Relaxed point defects in InLiMgTe3 (Cc)

Each is one defect in a periodic cell, named by the atoms that it adds and removes. Nearby atoms may have rearranged, and its site needn't be the most stable one. Unless it was free, the lattice is the bulk crystal's, which may come from another functional.

One Te vacancy (In8Li8Mg8Te23, charge -2), relaxed in r2SCAN:
47
Lattice="0.0126 -7.894 -7.4607 0.0126 7.894 -7.4607 13.7204 0 0.0246" pbc="T T T"
Te 9.199 -1.366 -12.171
Te 2.309 2.614 -12.194
Te 4.555 -1.352 -12.105
Te 6.925 2.576 -12.13
Te 11.45 2.608 -12.133
Te 13.7 -1.189 -12.028
In 6.917 -2.6 -11.265
Mg 4.502 1.356 -11.267
Mg 11.492 -2.679 -11.189
Li 9.269 1.26 -11.203
Li 2.155 -2.633 -11.066
In 0.069 1.602 -10.53
Te 9.196 -6.642 -8.41
Te 4.506 -6.547 -8.377
Te 6.772 -2.65 -8.397
Te 11.411 -2.606 -8.418
Te 9.272 1.219 -8.414
Te 4.661 1.325 -8.428
Te 2.296 5.241 -8.398
Te 6.893 5.283 -8.4
Te 13.703 -6.585 -8.292
Te 1.945 -2.195 -8.336
Te 11.564 4.946 -8.303
In 6.91 -5.365 -7.537
Li 9.146 -1.4 -7.451
Mg 4.384 -1.326 -7.507
Mg 11.807 2.154 -7.516
In 7.024 2.566 -7.542
Li 9.295 6.471 -7.474
Mg 4.513 6.574 -7.452
Mg 11.383 -5.173 -7.411
Li 2.186 -4.904 -7.446
In 13.326 -0.524 -7.422
In 0.013 6.498 -7.371
Li 2.51 2.734 -7.329
Te 4.573 -1.346 -4.677
Te 9.196 -1.304 -4.651
Te 6.875 2.58 -4.672
Te 11.502 2.558 -4.706
Te 2.236 2.596 -4.601
Te 13.714 -1.439 -4.547
In 6.922 -2.605 -3.817
Li 2.312 -2.756 -3.73
Mg 11.4 -2.738 -3.667
Mg 4.508 1.288 -3.735
Li 9.213 1.297 -3.71
In 13.71 1.183 -3.647

One Te vacancy (In8Li8Mg8Te23, charge +1, atomic moments summing to 0.6 μB), loosely relaxed in r2SCAN:
47
Lattice="0.0126 -7.894 -7.4607 0.0126 7.894 -7.4607 13.7204 0 0.0246" pbc="T T T"
Te 6.884 2.734 -12.17
Te 11.537 2.818 -12.217
Te 4.605 -1.421 -12.103
Te 0.099 -1.326 -12.131
Te 9.256 -1.249 -12.049
In 7.011 -2.635 -11.253
Li 9.216 1.499 -11.328
Mg 11.519 -2.72 -11.249
Li 2.287 -2.666 -11.026
Mg 5.217 0.957 -10.959
In 12.182 0.59 -10.65
Te 9.229 1.315 -8.522
Te 4.596 -6.592 -8.369
Te 9.156 -6.625 -8.386
Te 13.683 -6.59 -8.362
Te 6.917 -2.585 -8.398
Te 11.469 -2.6 -8.423
Te 0.043 1.354 -8.365
Te 2.308 5.24 -8.377
Te 2.325 -2.559 -8.294
Te 4.613 1.373 -8.347
Te 11.392 5.24 -8.291
Te 6.932 5.316 -8.339
Li 2.285 -5.21 -8.006
In 6.922 -5.276 -7.564
Mg 11.359 -5.231 -7.506
Li 9.219 -1.265 -7.475
In 7.012 2.608 -7.509
In 13.727 6.51 -7.462
Mg 4.557 6.556 -7.458
In 0.015 -1.303 -7.43
Mg 4.599 -1.286 -7.431
Mg 11.432 2.594 -7.367
Li 2.322 2.696 -7.364
Li 9.205 6.636 -7.326
Te 9.159 -1.246 -4.716
Te 6.925 2.585 -4.656
Te 13.672 -1.369 -4.57
Te 4.595 -1.286 -4.638
Te 11.375 2.534 -4.591
Te 2.287 2.666 -4.617
In 0.023 1.324 -3.771
In 6.938 -2.491 -3.713
Mg 4.547 1.352 -3.721
Mg 11.295 -2.588 -3.607
Li 2.307 -2.27 -3.572
Li 9.137 1.247 -3.632

One Li vacancy (In8Li7Mg8Te24, charge -1), relaxed in r2SCAN:
47
Lattice="0.0126 -7.894 -7.4607 0.0126 7.894 -7.4607 13.7204 0 0.0246" pbc="T T T"
Te 2.295 2.601 -12.295
Te 0.02 -1.339 -12.103
Te 4.562 -1.326 -12.104
Te 9.172 -1.32 -12.107
Te 6.869 2.594 -12.1
Te 11.441 2.596 -12.08
In 6.889 -2.588 -11.21
Mg 4.469 1.34 -11.201
In 0.108 1.377 -11.23
Li 2.305 -2.69 -11.073
Mg 11.413 -2.643 -11.141
Li 9.168 1.275 -11.127
Te 9.204 -6.576 -8.372
Te 6.867 -2.606 -8.358
Te 4.548 1.318 -8.383
Te 9.166 1.335 -8.363
Te 0.017 1.359 -8.369
Te 2.304 5.266 -8.398
Te 6.845 5.299 -8.369
Te 11.438 5.299 -8.358
Te 0.156 -6.492 -8.328
Te 4.491 -6.471 -8.315
Te 2.289 -2.766 -8.317
Te 11.442 -2.604 -8.339
In 6.885 -5.336 -7.518
In 0.103 -1.35 -7.52
Mg 4.47 -1.342 -7.467
In 6.87 2.598 -7.488
In 0.051 6.61 -7.51
Mg 4.508 6.665 -7.466
Mg 11.48 -5.268 -7.438
Li 9.167 -1.276 -7.405
Li 2.304 2.687 -7.403
Mg 11.409 2.664 -7.409
Li 9.162 6.62 -7.409
Te 2.296 2.624 -4.661
Te 0.017 -1.336 -4.645
Te 4.559 -1.32 -4.641
Te 9.164 -1.316 -4.646
Te 6.844 2.604 -4.629
Te 11.432 2.608 -4.605
In 6.884 -2.606 -3.774
Li 2.308 -2.761 -3.711
Mg 11.407 -2.655 -3.71
In 0.045 1.335 -3.691
Li 9.155 1.275 -3.664
Mg 4.506 1.303 -3.636

One Mg vacancy (In8Li8Mg7Te24, charge -2), relaxed in r2SCAN:
47
Lattice="0.0126 -7.894 -7.4607 0.0126 7.894 -7.4607 13.7204 0 0.0246" pbc="T T T"
Te 11.475 2.606 -12.259
Te 0.022 -1.327 -12.105
Te 4.591 -1.342 -12.101
Te 9.204 -1.314 -12.117
Te 2.299 2.608 -12.119
Te 6.873 2.586 -12.103
In 6.947 -2.587 -11.197
Mg 4.531 1.313 -11.171
Li 9.28 1.329 -11.173
In 13.672 1.399 -11.197
Li 2.29 -2.679 -11.122
Mg 11.428 -2.642 -11.058
Te 2.293 -2.613 -8.367
Te 6.86 -2.617 -8.354
Te 4.582 1.347 -8.352
Te 9.198 1.282 -8.38
Te 0.038 1.359 -8.357
Te 2.297 5.264 -8.39
Te 6.907 5.299 -8.364
Te 11.448 5.267 -8.365
Te 4.478 -6.549 -8.348
Te 13.449 -6.505 -8.31
Te 9.286 -6.421 -8.282
Te 11.491 -2.817 -8.313
In 6.925 -5.391 -7.557
In 13.657 -1.365 -7.522
In 6.948 2.591 -7.48
Mg 4.532 6.588 -7.461
In 0.038 6.651 -7.524
Li 9.218 6.757 -7.463
Li 2.098 -5.254 -7.445
Li 9.288 -1.375 -7.445
Mg 4.529 -1.314 -7.444
Li 2.3 2.687 -7.382
Mg 11.424 2.653 -7.414
Te 4.58 -1.334 -4.627
Te 9.198 -1.318 -4.642
Te 13.71 -1.337 -4.637
Te 2.276 2.611 -4.632
Te 6.889 2.593 -4.616
Te 11.437 2.623 -4.63
In 6.935 -2.619 -3.78
Mg 11.416 -2.768 -3.716
Li 2.272 -2.688 -3.703
Mg 4.517 1.311 -3.69
In 0.009 1.312 -3.645
Li 9.199 1.255 -3.536

One Mg vacancy (In8Li8Mg7Te24, charge -1, atomic moments summing to 0.6 μB), relaxed in r2SCAN:
47
Lattice="0.0126 -7.894 -7.4607 0.0126 7.894 -7.4607 13.7204 0 0.0246" pbc="T T T"
Te 11.49 2.635 -12.329
Te 0.021 -1.339 -12.11
Te 4.582 -1.336 -12.092
Te 9.213 -1.284 -12.087
Te 2.29 2.596 -12.122
Te 6.89 2.606 -12.088
In 6.94 -2.567 -11.212
Mg 4.528 1.316 -11.167
Li 9.294 1.369 -11.171
In 13.659 1.382 -11.219
Li 2.292 -2.689 -11.133
Mg 11.429 -2.667 -11.114
Te 4.563 -6.56 -8.359
Te 2.281 -2.662 -8.376
Te 6.852 -2.576 -8.352
Te 9.195 1.293 -8.388
Te 13.71 1.262 -8.353
Te 4.584 1.358 -8.351
Te 2.305 5.252 -8.39
Te 11.465 5.252 -8.357
Te 13.445 -6.521 -8.322
Te 9.298 -6.4 -8.323
Te 11.356 -2.787 -8.328
Te 6.938 5.324 -8.349
In 6.919 -5.292 -7.503
In 13.656 -1.46 -7.486
In 6.949 2.602 -7.484
In 0.058 6.63 -7.523
Li 2.135 -5.294 -7.441
Mg 4.494 -1.302 -7.435
Li 9.199 -1.317 -7.367
Mg 11.429 2.629 -7.42
Li 2.264 2.654 -7.399
Mg 4.543 6.572 -7.448
Li 9.281 6.708 -7.39
Te 13.705 -1.373 -4.625
Te 4.564 -1.336 -4.624
Te 9.193 -1.273 -4.581
Te 2.281 2.6 -4.644
Te 6.896 2.616 -4.619
Te 11.474 2.611 -4.644
In 6.919 -2.59 -3.762
Mg 11.396 -2.764 -3.699
Li 2.273 -2.706 -3.699
In 0.039 1.288 -3.655
Mg 4.531 1.313 -3.709
Li 9.229 1.347 -3.623

One In vacancy (In7Li8Mg8Te24, charge -3), relaxed in r2SCAN:
47
Lattice="0.0126 -7.894 -7.4607 0.0126 7.894 -7.4607 13.7204 0 0.0246" pbc="T T T"
Te 4.576 -1.291 -12.068
Te 9.225 -1.319 -12.08
Te 13.704 -1.147 -12.056
Te 2.199 2.534 -12.06
Te 6.941 2.596 -12.074
Te 11.585 2.564 -12.036
Mg 4.441 1.456 -11.256
Li 2.138 -2.621 -11.195
In 6.921 -2.551 -11.239
Mg 11.578 -2.634 -11.204
Li 9.347 1.361 -11.186
Te 13.705 1.312 -8.54
Te 4.563 -6.559 -8.357
Te 9.191 -6.571 -8.369
Te 2.256 -2.622 -8.394
Te 6.862 -2.604 -8.357
Te 11.467 -2.635 -8.374
Te 4.564 1.339 -8.385
Te 9.195 1.32 -8.374
Te 2.285 5.262 -8.404
Te 6.856 5.292 -8.364
Te 11.424 5.253 -8.368
Te 13.712 -6.579 -8.32
In 6.914 -5.314 -7.47
Mg 4.477 -1.312 -7.472
In 0.02 -1.188 -7.48
Li 2.149 2.617 -7.455
In 6.906 2.562 -7.503
Mg 11.547 2.589 -7.45
Li 9.219 -1.295 -7.42
Mg 4.477 6.573 -7.412
Li 9.203 6.603 -7.387
In 0.016 6.496 -7.34
Li 2.291 -5.169 -7.241
Mg 11.405 -5.206 -7.248
Te 2.267 2.616 -4.657
Te 13.718 -1.38 -4.592
Te 4.559 -1.317 -4.645
Te 9.17 -1.267 -4.634
Te 6.851 2.619 -4.627
Te 11.425 2.592 -4.627
Mg 11.368 -2.796 -3.75
In 6.906 -2.587 -3.784
Li 2.316 -2.854 -3.745
In 0.012 1.283 -3.703
Mg 4.496 1.32 -3.704
Li 9.163 1.311 -3.654

One In vacancy (In7Li8Mg8Te24, charge -2, atomic moments summing to 0.5 μB), relaxed in r2SCAN:
47
Lattice="0.0126 -7.894 -7.4607 0.0126 7.894 -7.4607 13.7204 0 0.0246" pbc="T T T"
Te 2.198 2.629 -12.159
Te 4.557 -1.355 -12.071
Te 9.226 -1.309 -12.084
Te 0.037 -1.113 -12.081
Te 6.853 2.571 -12.058
Te 11.703 2.606 -12.05
Li 2.136 -2.653 -11.167
In 6.938 -2.569 -11.224
Mg 11.592 -2.588 -11.202
Mg 4.398 1.317 -11.18
Li 9.376 1.353 -11.179
Te 13.714 1.316 -8.558
Te 4.564 -6.572 -8.35
Te 13.69 -6.612 -8.356
Te 2.264 -2.643 -8.368
Te 11.474 -2.613 -8.379
Te 4.546 1.34 -8.353
Te 9.202 1.32 -8.383
Te 2.292 5.236 -8.384
Te 6.872 5.292 -8.355
Te 11.434 5.253 -8.354
Te 9.207 -6.557 -8.336
Te 6.871 -2.603 -8.348
In 6.914 -5.31 -7.465
Mg 4.488 -1.321 -7.458
In 0.03 -1.188 -7.504
In 6.919 2.571 -7.505
Li 2.218 -5.241 -7.418
Li 9.222 -1.29 -7.418
Li 2.138 2.614 -7.425
Mg 11.549 2.59 -7.447
Mg 4.494 6.558 -7.42
Li 9.21 6.608 -7.384
Mg 11.445 -5.189 -7.291
In 0.027 6.477 -7.339
Te 2.28 2.621 -4.651
Te 4.525 -1.356 -4.63
Te 9.15 -1.291 -4.632
Te 13.687 -1.339 -4.617
Te 6.858 2.606 -4.63
Te 11.43 2.633 -4.628
In 6.889 -2.604 -3.766
Li 2.206 -2.729 -3.668
Mg 11.377 -2.744 -3.723
In 0.01 1.322 -3.737
Mg 4.496 1.302 -3.706
Li 9.182 1.306 -3.642

One interstitial Te atom (In8Li8Mg8Te25, charge -2), loosely relaxed in r2SCAN:
49
Lattice="0.0126 -7.894 -7.4607 0.0126 7.894 -7.4607 13.7204 0 0.0246" pbc="T T T"
Te 9.176 -1.24 -12.072
Te 4.674 -1.098 -12.103
Te 6.859 2.644 -12.052
Te 2.273 2.68 -12.101
Te 11.302 2.661 -12.053
Te 13.702 -1.269 -12.031
Mg 11.38 -2.744 -11.241
In 6.909 -2.561 -11.229
In 13.669 1.404 -11.239
Li 2.378 -2.465 -11.142
Li 9.109 1.297 -11.124
Mg 4.514 1.452 -11.091
Te 2.183 5.338 -8.482
Te 4.465 -6.552 -8.364
Te 2.264 -2.666 -8.416
Te 6.832 -2.613 -8.358
Te 11.347 -2.63 -8.428
Te 9.087 1.304 -8.419
Te 13.643 1.329 -8.404
Te 9.063 -6.617 -8.265
Te 13.554 -6.516 -8.292
Te 4.488 1.335 -8.323
Te 6.792 5.285 -8.331
Te 11.383 5.286 -8.331
In 13.686 -1.383 -7.485
Mg 4.48 -1.328 -7.456
In 6.781 -5.317 -7.446
Li 2.123 -5.246 -7.371
Mg 11.291 -5.218 -7.388
Li 9.141 -1.27 -7.412
In 6.848 2.573 -7.436
Mg 11.318 2.647 -7.38
Li 2.137 2.782 -7.38
Mg 4.417 6.568 -7.427
In 13.683 6.651 -7.418
Li 9.109 6.57 -7.346
Te 3.324 3.295 -5.003
Te 0.369 2.952 -4.838
Te 13.592 -1.356 -4.709
Te 11.062 2.595 -4.667
Te 4.55 -1.35 -4.64
Te 9.136 -1.294 -4.643
Te 7.011 2.614 -4.588
Li 2.145 -2.62 -3.789
In 6.889 -2.578 -3.741
Mg 11.379 -2.618 -3.67
Mg 4.588 1.3 -3.701
Li 9.127 1.173 -3.499
In 1.567 0.807 -3.309

One interstitial Te atom (In8Li8Mg8Te25, charge -1, atomic moments summing to 0.6 μB), relaxed in r2SCAN:
49
Lattice="0.0126 -7.894 -7.4607 0.0126 7.894 -7.4607 13.7204 0 0.0246" pbc="T T T"
Te 4.561 -1.274 -12.072
Te 9.09 -1.127 -12.092
Te 6.84 2.609 -12.063
Te 2.368 2.692 -12.085
Te 11.387 2.726 -12.098
Te 13.676 -1.19 -12.031
In 0.023 1.482 -11.273
Mg 11.307 -2.575 -11.245
In 6.901 -2.549 -11.216
Li 9.154 1.411 -11.157
Li 2.222 -2.611 -11.146
Mg 4.528 1.318 -11.095
Te 9.12 1.28 -8.46
Te 2.293 -2.65 -8.427
Te 11.372 -2.613 -8.441
Te 13.659 1.346 -8.412
Te 2.244 5.273 -8.389
Te 11.426 5.337 -8.358
Te 4.541 -6.591 -8.337
Te 13.717 -6.507 -8.252
Te 6.839 -2.614 -8.35
Te 4.503 1.346 -8.311
Te 6.844 5.269 -8.335
Te 9.133 -6.61 -8.25
In 13.719 -1.367 -7.54
In 6.888 2.551 -7.479
Mg 11.322 2.68 -7.465
In 6.847 -5.305 -7.449
Mg 11.38 -5.205 -7.437
Mg 4.493 -1.307 -7.431
Li 9.148 -1.281 -7.432
Mg 4.487 6.55 -7.407
In 0.028 6.628 -7.435
Li 9.142 6.569 -7.355
Li 2.264 -5.205 -7.349
Li 2.127 2.723 -7.302
Te 10.709 2.797 -4.768
Te 3.082 2.963 -4.774
Te 13.549 3.011 -4.825
Te 13.706 -1.395 -4.729
Te 9.114 -1.336 -4.675
Te 4.544 -1.345 -4.61
Te 7.093 2.638 -4.622
Li 2.221 -2.658 -3.683
In 6.867 -2.62 -3.733
Mg 11.403 -2.559 -3.691
Mg 4.821 1.25 -3.645
In 1.24 0.973 -3.476
Li 9.132 1.06 -3.451

One interstitial Mg atom (In8Li8Mg9Te24, charge +2), relaxed in r2SCAN:
49
Lattice="0.0126 -7.894 -7.4607 0.0126 7.894 -7.4607 13.7204 0 0.0246" pbc="T T T"
Te 2.241 2.704 -12.235
Te 13.738 -1.37 -12.117
Te 4.55 -1.271 -12.126
Te 9.162 -1.219 -12.145
Te 11.346 2.467 -12.121
Te 6.923 2.66 -12.13
In 0.058 1.327 -11.309
Mg 4.497 1.402 -11.314
Li 2.318 -2.633 -11.17
In 6.898 -2.446 -11.21
Mg 11.353 -2.544 -11.143
Li 9.112 1.253 -10.947
Te 9.044 -6.42 -8.64
Te 4.468 1.406 -8.504
Te 2.317 5.29 -8.461
Te 11.404 5.421 -8.453
Te 13.564 -6.552 -8.439
Te 2.286 -2.579 -8.445
Te 11.409 -2.574 -8.365
Te 6.853 -2.516 -8.373
Te 13.692 1.4 -8.433
Te 6.879 5.446 -8.407
Te 4.467 -6.483 -8.347
Te 9.054 1.396 -8.035
In 0.031 -1.291 -7.579
In 6.652 2.792 -7.56
In 6.803 -5.215 -7.532
Mg 11.237 -5.208 -7.459
Li 2.151 -5.15 -7.502
Mg 4.493 -1.214 -7.518
Li 2.243 2.717 -7.488
Mg 11.432 2.779 -7.527
In 0.09 6.561 -7.514
Mg 4.495 6.661 -7.458
Li 9.164 -1.343 -7.402
Li 9.133 6.843 -7.424
Mg 9.074 1.345 -5.069
Te 0.009 -1.317 -4.713
Te 4.557 -1.263 -4.712
Te 2.326 2.693 -4.735
Te 6.697 2.74 -4.695
Te 11.495 2.696 -4.69
Te 9.26 -1.384 -4.61
Mg 11.546 -2.85 -3.792
In 6.819 -2.552 -3.778
In 0.143 1.354 -3.832
Li 2.308 -2.645 -3.74
Mg 4.458 1.305 -3.659
Li 10.959 0.019 -2.532

One interstitial Mg atom (In8Li8Mg9Te24, charge +1, atomic moments summing to 0.6 μB), loosely relaxed in r2SCAN:
49
Lattice="0.0126 -7.894 -7.4607 0.0126 7.894 -7.4607 13.7204 0 0.0246" pbc="T T T"
Te 2.255 2.673 -12.205
Te 4.555 -1.24 -12.139
Te 9.134 -1.189 -12.123
Te 11.335 2.503 -12.08
Te 6.909 2.671 -12.132
Te 13.721 -1.393 -12.033
In 0.039 1.318 -11.295
Mg 4.511 1.406 -11.274
Li 2.349 -2.621 -11.169
Mg 11.307 -2.558 -11.151
In 6.881 -2.446 -11.209
Li 9.088 1.284 -10.957
Te 9.085 -6.45 -8.558
Te 4.495 1.373 -8.476
Te 2.278 5.305 -8.482
Te 11.399 5.405 -8.462
Te 13.557 -6.586 -8.355
Te 4.467 -6.511 -8.379
Te 2.274 -2.605 -8.449
Te 11.369 -2.607 -8.38
Te 6.823 -2.547 -8.369
Te 13.666 1.37 -8.417
Te 6.856 5.43 -8.407
Te 9.055 1.36 -8.104
In 6.677 2.774 -7.554
In 6.802 -5.257 -7.543
Li 2.144 -5.183 -7.485
Mg 4.47 -1.251 -7.497
In 13.719 -1.34 -7.54
Li 2.248 2.72 -7.545
Mg 11.401 2.779 -7.544
Mg 4.458 6.641 -7.468
Mg 11.289 -5.223 -7.41
Li 9.139 -1.357 -7.419
In 0.064 6.575 -7.445
Li 9.13 6.782 -7.413
Mg 9.095 1.375 -5.105
Te 2.496 2.791 -4.833
Te 11.385 2.756 -4.753
Te 4.565 -1.253 -4.696
Te 13.719 -1.341 -4.724
Te 6.747 2.74 -4.698
Te 9.272 -1.322 -4.613
In 0.209 1.47 -3.876
Mg 11.557 -2.808 -3.809
Li 2.285 -2.638 -3.772
In 6.845 -2.536 -3.79
Mg 4.482 1.334 -3.7
Li 11.049 0.064 -2.508

One interstitial In atom (In9Li8Mg8Te24, charge +3), relaxed in r2SCAN:
49
Lattice="0.0126 -7.894 -7.4607 0.0126 7.894 -7.4607 13.7204 0 0.0246" pbc="T T T"
Te 9.064 -1.398 -12.189
Te 13.617 -1.437 -12.164
Te 6.942 2.539 -12.151
Te 4.531 -1.413 -12.132
Te 2.285 2.445 -12.104
Te 11.316 2.532 -12.142
In 13.619 1.339 -11.284
In 2.223 -2.809 -11.25
In 6.912 -2.783 -11.211
Mg 11.226 -2.794 -11.198
Mg 4.66 1.32 -11.222
Li 9.122 1.134 -11.139
Li 2.323 0.142 -9.431
Te 9.127 -6.713 -8.47
Te 2.281 5.157 -8.452
Te 4.52 -6.597 -8.368
Te 13.716 -6.596 -8.372
Te 6.877 -2.721 -8.402
Te 11.291 -2.742 -8.413
Te 2.232 -2.564 -8.425
Te 9.14 1.228 -8.428
Te 4.584 1.281 -8.401
Te 13.689 1.282 -8.4
Te 11.372 5.246 -8.415
Te 6.823 5.262 -8.419
In 0.014 6.457 -7.676
Mg 4.473 6.534 -7.556
In 6.914 -5.414 -7.53
Mg 11.309 -5.387 -7.481
In 13.478 -1.388 -7.478
Li 2.303 2.646 -7.47
In 6.968 2.617 -7.521
Mg 11.307 2.634 -7.485
Li 9.108 6.542 -7.456
Li 2.288 -5.324 -7.414
Mg 4.686 -1.334 -7.429
Li 9.097 -1.326 -7.437
Te 4.476 -1.461 -4.674
Te 9.111 -1.374 -4.723
Te 13.713 -1.441 -4.67
Te 2.247 2.468 -4.702
Te 6.811 2.481 -4.692
Te 11.337 2.503 -4.696
In 6.871 -2.663 -3.814
Mg 11.308 -2.706 -3.754
Li 2.26 -2.839 -3.727
Mg 4.568 1.142 -3.674
Li 9.09 1.164 -3.724
In 13.582 1.226 -3.732

Te in place of one Li atom (In8Li7Mg8Te25, charge +3), relaxed in r2SCAN:
48
Lattice="0.0126 -7.894 -7.4607 0.0126 7.894 -7.4607 13.7204 0 0.0246" pbc="T T T"
Te 9.167 -1.309 -12.175
Te 13.726 -1.396 -12.073
Te 4.57 -1.343 -12.063
Te 6.944 2.64 -12.04
Te 11.374 2.634 -12.029
In 13.713 1.322 -11.361
In 6.941 -2.62 -11.28
Mg 4.597 1.312 -11.273
Mg 11.342 -2.664 -11.218
Li 2.311 -2.542 -11.192
Li 9.161 1.198 -11.138
Te 9.17 -6.591 -8.454
Te 0.098 1.371 -8.497
Te 2.292 5.205 -8.457
Te 4.905 -6.694 -8.358
Te 6.947 -2.574 -8.421
Te 11.388 -2.605 -8.417
Te 2.35 -2.337 -8.415
Te 9.134 1.272 -8.439
Te 4.538 1.382 -8.44
Te 6.872 5.341 -8.364
Te 11.368 5.265 -8.389
Te 13.334 -6.748 -8.318
Te 2.3 -5.255 -8.096
In 6.918 2.627 -7.573
Mg 11.382 2.592 -7.59
In 13.583 -1.254 -7.472
In 7.118 -5.146 -7.366
Mg 4.773 -1.188 -7.393
Li 9.174 -1.239 -7.403
In 13.723 6.312 -7.424
Mg 4.498 6.424 -7.356
Li 9.151 6.641 -7.419
Mg 11.196 -5.137 -7.314
Li 2.363 2.698 -7.331
Te 2.289 -5.28 -4.998
Te 11.416 2.63 -4.772
Te 0.025 -1.377 -4.683
Te 9.173 -1.249 -4.679
Te 6.874 2.608 -4.72
Te 4.564 -1.397 -4.649
Li 2.306 -2.691 -3.768
Li 9.16 1.334 -3.754
Te 2.278 2.596 -3.798
In 6.956 -2.55 -3.736
Mg 11.355 -2.603 -3.715
Mg 4.708 1.185 -3.743
In 13.533 1.246 -3.725

Te in place of one Li atom (In8Li7Mg8Te25, charge -1), loosely relaxed in r2SCAN:
48
Lattice="0.0126 -7.894 -7.4607 0.0126 7.894 -7.4607 13.7204 0 0.0246" pbc="T T T"
Te 13.678 -1.391 -12.19
Te 4.685 -1.345 -12.24
Te 6.895 2.565 -12.08
Te 11.439 2.56 -12.081
Te 9.189 -1.323 -12.033
Te 2.315 2.552 -11.861
Li 2.348 -2.832 -11.771
In 6.921 -2.64 -11.178
Mg 11.414 -2.678 -11.117
Mg 4.622 1.196 -11.094
In 13.697 1.235 -11.092
Li 9.177 1.271 -11.076
Te 2.367 -1.813 -9.246
Te 2.262 5.215 -8.369
Te 11.34 5.232 -8.36
Te 6.89 5.262 -8.352
Te 0.136 -6.558 -8.322
Te 9.207 -6.647 -8.345
Te 4.512 -6.523 -8.304
Te 6.826 -2.663 -8.323
Te 11.483 -2.683 -8.32
Te 4.629 1.208 -8.289
Te 9.158 1.279 -8.331
Te 13.631 1.269 -8.259
In 13.673 6.546 -7.577
Mg 4.528 6.602 -7.589
In 6.901 -5.388 -7.5
Li 2.283 2.567 -7.54
In 6.884 2.57 -7.453
Mg 11.477 -5.336 -7.433
In 0.174 -1.557 -7.436
Li 9.167 -1.338 -7.424
Mg 11.365 2.622 -7.374
Mg 4.392 -1.537 -7.333
Li 9.146 6.589 -7.323
Te 2.228 -3.668 -6.925
Te 2.295 2.414 -4.776
Te 9.179 -1.354 -4.668
Te 6.893 2.571 -4.588
Te 11.394 2.595 -4.572
Te 4.625 -1.312 -4.536
Te 13.673 -1.328 -4.535
Mg 11.378 -2.7 -3.689
Li 2.292 -2.641 -3.704
In 6.933 -2.641 -3.736
Li 9.169 1.207 -3.634
Mg 4.55 1.315 -3.608
In 13.718 1.332 -3.646

Te in place of one In atom (In7Li8Mg8Te25, charge +1), loosely relaxed in r2SCAN:
48
Lattice="0.0126 -7.894 -7.4607 0.0126 7.894 -7.4607 13.7204 0 0.0246" pbc="T T T"
Te 0.052 -1.511 -12.209
Te 2.342 2.649 -12.161
Te 11.367 2.69 -12.159
Te 4.573 -1.352 -12.103
Te 9.172 -1.313 -12.12
Te 6.884 2.614 -12.107
In 6.912 -2.613 -11.222
Te 0.032 1.306 -11.195
Li 2.373 -2.711 -11.102
Mg 11.36 -2.658 -11.141
Li 9.133 1.238 -11.117
Mg 4.613 1.25 -11.147
Te 4.563 -6.552 -8.362
Te 9.145 -6.595 -8.384
Te 13.73 -6.565 -8.351
Te 2.309 -2.627 -8.369
Te 6.879 -2.596 -8.375
Te 11.425 -2.566 -8.35
Te 4.571 1.335 -8.367
Te 9.162 1.311 -8.388
Te 2.351 5.241 -8.412
Te 6.885 5.298 -8.362
Te 11.388 5.273 -8.353
Te 0.046 1.4 -8.125
In 0.047 6.498 -7.62
In 6.896 -5.279 -7.5
Li 2.287 -5.232 -7.5
Mg 11.377 -5.236 -7.546
In 0.048 -1.367 -7.454
In 6.903 2.608 -7.488
Mg 4.55 -1.301 -7.434
Li 9.144 -1.26 -7.415
Li 2.393 2.712 -7.374
Mg 11.327 2.661 -7.372
Mg 4.556 6.604 -7.441
Li 9.149 6.632 -7.393
Te 9.141 -1.315 -4.682
Te 2.305 2.635 -4.65
Te 4.549 -1.353 -4.637
Te 0.009 -1.343 -4.607
Te 6.859 2.595 -4.64
Te 11.407 2.602 -4.581
In 0.041 1.359 -3.766
Li 2.294 -2.633 -3.665
In 6.889 -2.593 -3.745
Mg 11.362 -2.562 -3.671
Mg 4.529 1.288 -3.704
Li 9.131 1.259 -3.666

Li in place of one Te atom (In8Li9Mg8Te23, charge +3), relaxed in r2SCAN:
48
Lattice="0.0126 -7.894 -7.4607 0.0126 7.894 -7.4607 13.7204 0 0.0246" pbc="T T T"
Te 6.672 2.789 -12.225
Te 0.043 -1.44 -12.055
Te 11.314 2.7 -12.109
Te 4.593 -1.421 -12.032
Te 9.197 -1.276 -11.981
In 6.968 -2.683 -11.187
Li 8.991 1.387 -11.225
Mg 11.378 -2.759 -11.125
Li 2.35 -2.593 -10.929
In 12.933 0.911 -10.905
Mg 5.274 0.905 -10.848
Li 2.261 -5.171 -9.013
Te 9.047 1.316 -8.466
Te 9.236 -6.709 -8.404
Te 13.73 -6.596 -8.269
Te 4.569 -6.513 -8.269
Te 6.855 -2.61 -8.331
Te 11.442 -2.648 -8.322
Te 13.649 1.267 -8.263
Te 4.501 1.54 -8.328
Te 2.309 5.21 -8.256
Te 6.901 5.384 -8.272
Te 11.379 5.227 -8.235
Te 2.433 -2.58 -8.149
In 7.05 -5.342 -7.618
Mg 11.392 -5.288 -7.469
In 13.721 6.492 -7.464
In 0.016 -1.443 -7.366
Li 9.161 -1.261 -7.447
Mg 4.645 -1.046 -7.416
Mg 11.262 2.569 -7.374
In 6.914 2.695 -7.42
Mg 4.523 6.611 -7.376
Li 2.192 2.705 -7.211
Li 9.189 6.595 -7.239
Li 4.281 -4.039 -6.485
Te 9.225 -1.342 -4.702
Te 4.618 -1.348 -4.622
Te 6.873 2.543 -4.586
Te 11.335 2.529 -4.591
Te 13.723 -1.417 -4.516
Te 2.209 2.654 -4.432
Li 9.13 1.179 -3.674
Mg 4.52 1.297 -3.662
In 13.616 1.268 -3.662
In 6.999 -2.488 -3.629
Mg 11.358 -2.606 -3.533
Li 2.355 -2.246 -3.431
